Relaxed structures: Fm-3m MgO(100) on P-4m2 AlInAs2(100) [zincblende (110)]

8 cells of MgO(100) on 3 of AlInAs2(100), with [011] along [001]; the film is strained by +4.9% and −0.3% in the plane and −1.1% along its normal. The learned potential PET-MAD placed the film on the substrate, for up to three pairs of terminations. DFT then relaxed up to 6 Å on each side of the interface, with the rest of the substrate held and the rest of the film rigid, and the same atoms of each slab alone.

The interface (18 Al, 36 As, 18 In, 72 Mg and 72 O atoms), relaxed in r2SCAN+rVV10:
216
Lattice="0 5.8982 0 -12.4194 0 0 0 0 56" pbc="T T F"
As -10.351 4.077 6.807
As -6.212 4.077 6.807
As -2.072 4.077 6.807
In -8.281 5.458 7.462
In -4.142 5.458 7.462
In -0.002 5.458 7.462
Al -10.348 2.947 8.989
Al -6.208 2.947 8.989
Al -2.068 2.947 8.989
As -8.278 1.599 9.053
As -4.139 1.599 9.053
As 0.001 1.599 9.053
As -10.346 4.267 11.111
As -6.206 4.267 11.111
As -2.066 4.267 11.111
In -12.415 5.884 11.149
In -8.275 5.884 11.149
In -4.136 5.884 11.149
As -8.28 1.601 13.194
As -4.14 1.601 13.194
As 0 1.601 13.194
Al -10.35 2.949 13.194
Al -6.21 2.949 13.194
Al -2.07 2.949 13.194
In -8.28 0 15.264
In -4.14 0 15.264
In 0 0 15.264
As -10.35 4.297 15.264
As -6.21 4.297 15.264
As -2.07 4.297 15.264
As -8.28 1.601 17.334
As -4.14 1.601 17.334
As 0 1.601 17.334
Al -10.35 2.949 17.334
Al -6.21 2.949 17.334
Al -2.07 2.949 17.334
In -8.28 0 19.404
In -4.14 0 19.404
In 0 0 19.404
As -10.35 4.297 19.404
As -6.21 4.297 19.404
As -2.07 4.297 19.404
As -8.28 1.601 21.474
As -4.14 1.601 21.474
As 0 1.601 21.474
Al -10.35 2.949 21.474
Al -6.21 2.949 21.474
Al -2.07 2.949 21.474
In -8.28 0 23.544
In -4.14 0 23.544
In 0 0 23.544
As -10.35 4.297 23.544
As -6.21 4.297 23.544
As -2.07 4.297 23.544
As -12.404 1.591 25.625
As -8.297 1.59 25.625
As -4.141 1.597 25.614
Al -6.22 2.934 25.575
Al -2.062 2.934 25.574
Al -10.351 2.974 25.669
As -6.252 4.382 27.576
As -2.032 4.382 27.575
In -12.295 0.001 27.719
In -8.409 0.002 27.721
In -4.142 0.012 27.712
As -10.352 4.187 27.868
Al -6.231 2.605 29.194
Al -2.055 2.605 29.193
As -8.247 1.485 29.846
As -0.04 1.483 29.844
As -4.143 1.542 29.874
Al -10.355 2.782 30.054
O -10.358 3.23 31.806
Mg -12.075 1.407 32.537
Mg -8.651 1.408 32.538
O -10.362 0.102 32.609
Mg -2.654 1.463 32.65
O -7.227 2.974 32.635
O -1.077 2.974 32.633
Mg -11.987 4.491 32.557
Mg -8.736 4.492 32.558
Mg -5.653 1.464 32.651
O -4.153 2.97 32.709
Mg -5.669 4.431 32.717
Mg -2.637 4.431 32.716
O -7.192 5.874 32.693
O -4.153 5.875 32.734
O -1.114 5.873 32.691
Mg -10.363 0.035 34.644
Mg -7.235 0.008 34.721
Mg -1.07 0.008 34.72
O -11.888 1.526 34.661
O -8.837 1.527 34.662
O -5.711 1.485 34.749
O -2.594 1.485 34.748
Mg -7.256 2.96 34.699
Mg -1.049 2.959 34.698
O -11.868 4.412 34.659
O -8.857 4.412 34.66
Mg -4.153 0.008 34.757
Mg -10.362 2.966 34.806
Mg -4.153 2.952 34.751
O -5.713 4.425 34.773
O -2.592 4.425 34.772
O -10.363 0.019 36.768
O -7.282 0.013 36.786
O -4.153 0.012 36.813
O -1.024 0.013 36.785
Mg -11.917 1.485 36.789
Mg -8.808 1.485 36.789
Mg -5.708 1.49 36.799
Mg -2.598 1.49 36.799
O -10.363 2.964 36.807
O -7.279 2.962 36.792
O -4.153 2.957 36.815
O -1.027 2.962 36.791
Mg -11.913 4.444 36.787
Mg -8.812 4.444 36.787
Mg -5.708 4.43 36.804
Mg -2.598 4.43 36.804
Mg -10.363 0.013 38.868
Mg -7.258 0.013 38.868
Mg -4.153 0.013 38.868
Mg -1.048 0.013 38.868
O -11.915 1.488 38.868
O -8.81 1.488 38.868
O -5.705 1.488 38.868
O -2.6 1.488 38.868
Mg -10.363 2.962 38.868
Mg -7.258 2.962 38.868
Mg -4.153 2.962 38.868
Mg -1.048 2.962 38.868
O -11.915 4.437 38.868
O -8.81 4.437 38.868
O -5.705 4.437 38.868
O -2.6 4.437 38.868
O -10.363 0.013 40.938
O -7.258 0.013 40.938
O -4.153 0.013 40.938
O -1.048 0.013 40.938
Mg -11.915 1.488 40.938
Mg -8.81 1.488 40.938
Mg -5.705 1.488 40.938
Mg -2.6 1.488 40.938
O -10.363 2.962 40.938
O -7.258 2.962 40.938
O -4.153 2.962 40.938
O -1.048 2.962 40.938
Mg -11.915 4.437 40.938
Mg -8.81 4.437 40.938
Mg -5.705 4.437 40.938
Mg -2.6 4.437 40.938
Mg -10.363 0.013 43.008
Mg -7.258 0.013 43.008
Mg -4.153 0.013 43.008
Mg -1.048 0.013 43.008
O -11.915 1.488 43.008
O -8.81 1.488 43.008
O -5.705 1.488 43.008
O -2.6 1.488 43.008
Mg -10.363 2.962 43.008
Mg -7.258 2.962 43.008
Mg -4.153 2.962 43.008
Mg -1.048 2.962 43.008
O -11.915 4.437 43.008
O -8.81 4.437 43.008
O -5.705 4.437 43.008
O -2.6 4.437 43.008
O -10.364 0.013 45.065
O -7.259 0.013 45.065
O -4.154 0.013 45.065
O -1.05 0.013 45.065
Mg -11.918 1.487 45.08
Mg -8.814 1.487 45.08
Mg -5.709 1.487 45.08
Mg -2.604 1.487 45.08
O -10.364 2.962 45.065
O -7.259 2.962 45.065
O -4.154 2.962 45.065
O -1.05 2.962 45.065
Mg -11.918 4.436 45.08
Mg -8.814 4.436 45.08
Mg -5.709 4.436 45.08
Mg -2.604 4.436 45.08
O -11.918 1.487 47.133
O -8.813 1.487 47.133
O -5.708 1.487 47.133
O -2.603 1.487 47.133
O -11.918 4.436 47.133
O -8.813 4.436 47.133
O -5.708 4.436 47.133
O -2.603 4.436 47.133
Mg -10.364 0.014 47.151
Mg -7.259 0.014 47.151
Mg -4.154 0.014 47.151
Mg -1.05 0.014 47.151
Mg -10.364 2.963 47.151
Mg -7.259 2.963 47.151
Mg -4.154 2.963 47.151
Mg -1.05 2.963 47.151
O -10.364 0.013 49.234
O -7.259 0.013 49.234
O -4.154 0.013 49.234
O -1.049 0.013 49.234
Mg -11.917 1.488 49.212
Mg -8.812 1.488 49.212
Mg -5.707 1.488 49.212
Mg -2.603 1.488 49.212
O -10.364 2.962 49.234
O -7.259 2.962 49.234
O -4.154 2.962 49.234
O -1.049 2.962 49.234
Mg -11.917 4.437 49.212
Mg -8.812 4.437 49.212
Mg -5.707 4.437 49.212
Mg -2.603 4.437 49.212

The strained slab of Fm-3m MgO(100) alone (72 Mg and 72 O atoms), relaxed in r2SCAN+rVV10:
144
Lattice="0 5.8982 0 -12.4194 0 0 0 0 30.24" pbc="T T F"
O -10.361 0.028 6.809
O -7.256 0.028 6.809
O -4.152 0.028 6.809
O -1.047 0.028 6.809
O -10.361 2.977 6.809
O -7.256 2.977 6.809
O -4.152 2.977 6.809
O -1.047 2.977 6.809
Mg -11.914 1.502 6.852
Mg -8.809 1.502 6.852
Mg -5.704 1.502 6.852
Mg -2.599 1.502 6.852
Mg -11.914 4.451 6.852
Mg -8.809 4.451 6.852
Mg -5.704 4.451 6.852
Mg -2.599 4.451 6.852
Mg -10.361 0.028 8.901
Mg -7.256 0.028 8.901
Mg -4.152 0.028 8.901
Mg -1.047 0.028 8.901
O -11.914 1.502 8.909
O -8.809 1.502 8.909
O -5.704 1.502 8.909
O -2.599 1.502 8.909
Mg -10.361 2.977 8.901
Mg -7.256 2.977 8.901
Mg -4.152 2.977 8.901
Mg -1.047 2.977 8.901
O -11.914 4.451 8.909
O -8.809 4.451 8.909
O -5.704 4.451 8.909
O -2.599 4.451 8.909
O -10.361 0.028 10.978
O -7.256 0.028 10.978
O -4.151 0.028 10.978
O -1.047 0.028 10.978
Mg -11.914 1.502 10.979
Mg -8.809 1.502 10.979
Mg -5.704 1.502 10.979
Mg -2.599 1.502 10.979
O -10.361 2.977 10.978
O -7.256 2.977 10.978
O -4.151 2.977 10.978
O -1.047 2.977 10.978
Mg -11.914 4.451 10.979
Mg -8.809 4.451 10.979
Mg -5.704 4.451 10.979
Mg -2.599 4.451 10.979
Mg -10.361 0.028 13.051
Mg -7.256 0.028 13.051
Mg -4.151 0.028 13.051
Mg -1.046 0.028 13.051
O -11.913 1.502 13.051
O -8.809 1.502 13.051
O -5.704 1.502 13.051
O -2.599 1.502 13.051
Mg -10.361 2.977 13.051
Mg -7.256 2.977 13.051
Mg -4.151 2.977 13.051
Mg -1.046 2.977 13.051
O -11.913 4.451 13.051
O -8.809 4.451 13.051
O -5.704 4.451 13.051
O -2.599 4.451 13.051
O -10.361 0.028 15.121
O -7.256 0.028 15.121
O -4.151 0.028 15.121
O -1.046 0.028 15.121
Mg -11.913 1.502 15.121
Mg -8.809 1.502 15.121
Mg -5.704 1.502 15.121
Mg -2.599 1.502 15.121
O -10.361 2.977 15.121
O -7.256 2.977 15.121
O -4.151 2.977 15.121
O -1.046 2.977 15.121
Mg -11.913 4.451 15.121
Mg -8.809 4.451 15.121
Mg -5.704 4.451 15.121
Mg -2.599 4.451 15.121
Mg -10.361 0.028 17.191
Mg -7.256 0.028 17.191
Mg -4.151 0.028 17.191
Mg -1.046 0.028 17.191
O -11.913 1.502 17.191
O -8.809 1.502 17.191
O -5.704 1.502 17.191
O -2.599 1.502 17.191
Mg -10.361 2.977 17.191
Mg -7.256 2.977 17.191
Mg -4.151 2.977 17.191
Mg -1.046 2.977 17.191
O -11.913 4.451 17.191
O -8.809 4.451 17.191
O -5.704 4.451 17.191
O -2.599 4.451 17.191
O -10.363 0.027 19.248
O -7.258 0.027 19.248
O -4.153 0.027 19.248
O -1.048 0.027 19.248
O -10.363 2.976 19.248
O -7.258 2.976 19.248
O -4.153 2.976 19.248
O -1.048 2.976 19.248
Mg -11.917 1.502 19.263
Mg -8.812 1.502 19.263
Mg -5.707 1.502 19.263
Mg -2.602 1.502 19.263
Mg -11.917 4.451 19.263
Mg -8.812 4.451 19.263
Mg -5.707 4.451 19.263
Mg -2.602 4.451 19.263
Mg -10.363 0.028 21.334
Mg -7.258 0.028 21.334
Mg -4.153 0.028 21.334
Mg -1.048 0.028 21.334
O -11.916 1.502 21.316
O -8.811 1.502 21.316
O -5.706 1.502 21.316
O -2.601 1.502 21.316
Mg -10.363 2.977 21.334
Mg -7.258 2.977 21.334
Mg -4.153 2.977 21.334
Mg -1.048 2.977 21.334
O -11.916 4.451 21.316
O -8.811 4.451 21.316
O -5.706 4.451 21.316
O -2.601 4.451 21.316
O -10.362 0.028 23.417
O -7.258 0.028 23.417
O -4.153 0.028 23.417
O -1.048 0.028 23.417
Mg -11.915 1.502 23.395
Mg -8.811 1.502 23.395
Mg -5.706 1.502 23.395
Mg -2.601 1.502 23.395
O -10.362 2.977 23.417
O -7.258 2.977 23.417
O -4.153 2.977 23.417
O -1.048 2.977 23.417
Mg -11.915 4.451 23.395
Mg -8.811 4.451 23.395
Mg -5.706 4.451 23.395
Mg -2.601 4.451 23.395

The interface (18 Al, 36 As, 18 In, 72 Mg and 72 O atoms), relaxed in r2SCAN+rVV10:
216
Lattice="0 5.8982 0 -12.4194 0 0 0 0 56" pbc="T T F"
As -8.284 1.471 6.686
As -4.144 1.471 6.686
As -0.004 1.471 6.686
Al -10.353 2.555 7.429
Al -6.213 2.555 7.429
Al -2.074 2.555 7.429
In -12.418 0.035 8.918
In -8.278 0.035 8.918
In -4.138 0.035 8.918
As -10.349 4.321 9.096
As -6.209 4.321 9.096
As -2.07 4.321 9.096
As -8.28 1.577 11.083
As -4.14 1.577 11.083
As 0 1.577 11.083
Al -10.35 2.933 11.139
Al -6.21 2.933 11.139
Al -2.07 2.933 11.139
In -8.28 0 13.181
In -4.14 0 13.181
In 0 0 13.181
As -10.35 4.297 13.181
As -6.21 4.297 13.181
As -2.07 4.297 13.181
As -8.28 1.601 15.251
As -4.14 1.601 15.251
As 0 1.601 15.251
Al -10.35 2.949 15.251
Al -6.21 2.949 15.251
Al -2.07 2.949 15.251
In -8.28 0 17.321
In -4.14 0 17.321
In 0 0 17.321
As -10.35 4.297 17.321
As -6.21 4.297 17.321
As -2.07 4.297 17.321
As -8.28 1.601 19.391
As -4.14 1.601 19.391
As 0 1.601 19.391
Al -10.35 2.949 19.391
Al -6.21 2.949 19.391
Al -2.07 2.949 19.391
In -8.28 0 21.461
In -4.14 0 21.461
In 0 0 21.461
As -10.35 4.297 21.461
As -6.21 4.297 21.461
As -2.07 4.297 21.461
As -8.28 1.601 23.531
As -4.14 1.601 23.531
As 0 1.601 23.531
Al -10.35 2.949 23.531
Al -6.21 2.949 23.531
Al -2.07 2.949 23.531
In -8.324 0 25.604
As -10.394 4.278 25.6
As -6.242 4.297 25.583
As -2.073 4.29 25.585
In -4.158 5.88 25.591
In -0.018 0.024 25.663
Al -2.049 2.927 27.644
As -4.162 1.625 27.659
As -8.349 1.664 27.674
Al -10.488 2.96 27.702
Al -6.236 2.969 27.669
As -0.056 1.502 27.851
In -8.367 5.55 29.284
In -4.171 5.554 29.332
As -2.178 4.035 29.777
As -10.421 4.125 29.825
As -6.268 4.144 29.808
In -0.147 5.609 29.895
O -0.361 5.818 32.206
Mg -2.025 1.349 32.613
O -0.423 2.797 32.639
Mg -11.217 4.216 32.602
Mg -5.148 4.227 32.643
Mg -2.061 4.198 32.55
O -3.568 5.743 32.572
Mg -11.238 1.345 32.662
Mg -8.185 1.305 32.748
Mg -5.136 1.308 32.708
O -9.714 2.755 32.728
O -6.669 2.75 32.732
O -3.587 2.756 32.673
Mg -8.184 4.232 32.696
O -9.715 5.742 32.668
O -6.665 5.734 32.692
O -11.334 1.283 34.722
O -1.966 1.278 34.685
Mg -3.558 2.777 34.718
Mg -0.439 2.789 34.689
O -11.33 4.278 34.703
O -5.089 4.253 34.741
O -1.972 4.281 34.669
Mg -9.749 5.722 34.739
Mg -3.547 5.72 34.7
O -8.204 1.292 34.792
O -5.087 1.289 34.762
Mg -9.743 2.776 34.757
Mg -6.65 2.773 34.767
O -8.204 4.25 34.772
Mg -6.649 5.716 34.756
Mg -0.436 5.727 34.76
Mg -11.313 1.302 36.808
Mg -8.202 1.294 36.823
Mg -5.091 1.294 36.812
Mg -1.993 1.301 36.799
O -9.772 2.776 36.811
O -6.644 2.774 36.823
O -3.527 2.775 36.794
O -0.447 2.778 36.789
Mg -11.312 4.25 36.808
Mg -1.994 4.25 36.8
Mg -8.202 4.25 36.82
Mg -5.091 4.251 36.81
O -9.769 5.721 36.815
O -6.644 5.719 36.824
O -3.53 5.721 36.8
O -0.446 5.723 36.809
O -11.307 1.299 38.882
O -8.202 1.299 38.882
O -5.097 1.299 38.882
O -1.992 1.299 38.882
Mg -9.755 2.774 38.882
Mg -6.65 2.774 38.882
Mg -3.545 2.774 38.882
Mg -0.44 2.774 38.882
O -11.307 4.248 38.882
O -8.202 4.248 38.882
O -5.097 4.248 38.882
O -1.992 4.248 38.882
Mg -9.755 5.723 38.882
Mg -6.65 5.723 38.882
Mg -3.545 5.723 38.882
Mg -0.44 5.723 38.882
Mg -11.307 1.299 40.952
Mg -8.202 1.299 40.952
Mg -5.097 1.299 40.952
Mg -1.992 1.299 40.952
O -9.755 2.774 40.952
O -6.65 2.774 40.952
O -3.545 2.774 40.952
O -0.44 2.774 40.952
Mg -11.307 4.248 40.952
Mg -8.202 4.248 40.952
Mg -5.097 4.248 40.952
Mg -1.992 4.248 40.952
O -9.755 5.723 40.952
O -6.65 5.723 40.952
O -3.545 5.723 40.952
O -0.44 5.723 40.952
O -11.307 1.299 43.022
O -8.202 1.299 43.022
O -5.097 1.299 43.022
O -1.992 1.299 43.022
Mg -9.755 2.774 43.022
Mg -6.65 2.774 43.022
Mg -3.545 2.774 43.022
Mg -0.44 2.774 43.022
O -11.307 4.248 43.022
O -8.202 4.248 43.022
O -5.097 4.248 43.022
O -1.992 4.248 43.022
Mg -9.755 5.723 43.022
Mg -6.65 5.723 43.022
Mg -3.545 5.723 43.022
Mg -0.44 5.723 43.022
Mg -11.311 1.299 45.094
Mg -8.206 1.299 45.094
Mg -5.101 1.299 45.094
Mg -1.996 1.299 45.094
O -9.756 2.773 45.079
O -6.652 2.773 45.079
O -3.547 2.773 45.079
O -0.442 2.773 45.079
Mg -11.311 4.248 45.094
Mg -8.206 4.248 45.094
Mg -5.101 4.248 45.094
Mg -1.996 4.248 45.094
O -9.756 5.723 45.079
O -6.652 5.723 45.079
O -3.547 5.723 45.079
O -0.442 5.723 45.079
O -11.31 1.299 47.147
O -8.205 1.299 47.147
O -5.1 1.299 47.147
O -1.995 1.299 47.147
O -11.31 4.248 47.147
O -8.205 4.248 47.147
O -5.1 4.248 47.147
O -1.995 4.248 47.147
Mg -9.756 2.775 47.165
Mg -6.652 2.775 47.165
Mg -3.547 2.775 47.165
Mg -0.442 2.775 47.165
Mg -9.756 5.724 47.165
Mg -6.652 5.724 47.165
Mg -3.547 5.724 47.165
Mg -0.442 5.724 47.165
Mg -11.309 1.299 49.226
Mg -8.204 1.299 49.226
Mg -5.099 1.299 49.226
Mg -1.995 1.299 49.226
O -9.756 2.774 49.248
O -6.651 2.774 49.248
O -3.546 2.774 49.248
O -0.441 2.774 49.248
Mg -11.309 4.248 49.226
Mg -8.204 4.248 49.226
Mg -5.099 4.248 49.226
Mg -1.995 4.248 49.226
O -9.756 5.723 49.248
O -6.651 5.723 49.248
O -3.546 5.723 49.248
O -0.441 5.723 49.248
